Relaxed point defects in K2Cu2SnTe4 (Fmm2)

Each is one defect in a periodic cell, named by the atoms that it adds and removes. Nearby atoms may have rearranged, and its site needn't be the most stable one. Unless it was free, the lattice is the bulk crystal's, which may come from another functional.

One Te vacancy (Cu16K16Sn8Te31), relaxed in HSE06:
71
Lattice="11.984 0 7.313 -11.984 0 7.313 0 -12.4596 -7.313" pbc="T T T"
Sn 0 -11.768 -3.746
Cu -4.528 -12.411 -2.867
Cu 4.528 -12.411 -2.867
Te 0 -4.202 -1.894
Te -6.012 -10.342 -1.83
Te 6.012 -10.342 -1.83
Te 0 -8.304 -1.847
K -2.975 -9.408 -0.075
K 2.975 -9.408 -0.075
Sn 0 -6.231 0.025
Sn -5.98 -12.393 0.065
Sn 5.98 -12.393 0.065
Cu -1.354 -12.446 0.628
Cu 1.354 -12.446 0.628
Cu -4.615 -6.25 0.631
Cu 4.615 -6.25 0.631
Te -3.83 -12.447 1.786
Te 3.83 -12.447 1.786
Te -5.988 -8.263 1.798
Te 5.988 -8.263 1.798
Te -2.149 -6.191 1.768
Te 2.149 -6.191 1.768
Te -5.983 -4.174 1.807
Te 5.983 -4.174 1.807
Te 0 -1.682 1.829
Te -8.106 -12.319 1.862
Te 8.106 -12.319 1.862
Te 0 -10.442 1.876
K -3.006 -9.313 3.561
K 3.006 -9.313 3.561
K -2.9 -2.991 3.57
K 2.9 -2.991 3.57
K -8.939 -9.323 3.654
K 8.939 -9.323 3.654
Sn -5.979 -6.22 3.701
Sn 5.979 -6.22 3.701
Cu -4.738 -12.425 4.247
Cu 4.738 -12.425 4.247
Cu -10.614 -6.242 4.279
Cu -1.359 -6.195 4.286
Cu 1.359 -6.195 4.286
Cu 10.614 -6.242 4.279
Te -2.242 -12.418 5.394
Te 2.242 -12.418 5.394
Te 0 -8.275 5.432
Te -8.151 -6.246 5.425
Te -3.814 -6.188 5.422
Te 3.814 -6.188 5.422
Te 8.151 -6.246 5.425
Te -2.075 -0.021 5.424
Te 2.075 -0.021 5.424
Te 0 -4.166 5.53
Te -5.996 -2.008 5.514
Te 5.996 -2.008 5.514
K -3.021 -9.313 7.208
K 3.021 -9.313 7.208
K -8.953 -3.231 7.2
K 8.953 -3.231 7.2
K -2.999 -3.069 7.228
K 2.999 -3.069 7.228
Sn 0 -6.25 7.357
Cu -10.25 -0.372 7.847
Cu 10.25 -0.372 7.847
Cu -4.627 -6.203 7.933
Cu 4.627 -6.203 7.933
Te -2.164 -6.307 9.083
Te 2.164 -6.307 9.083
Te 0 -2.055 9.145
K -3.023 -3.109 10.875
K 3.023 -3.109 10.875
Sn 0 -0.04 11.069
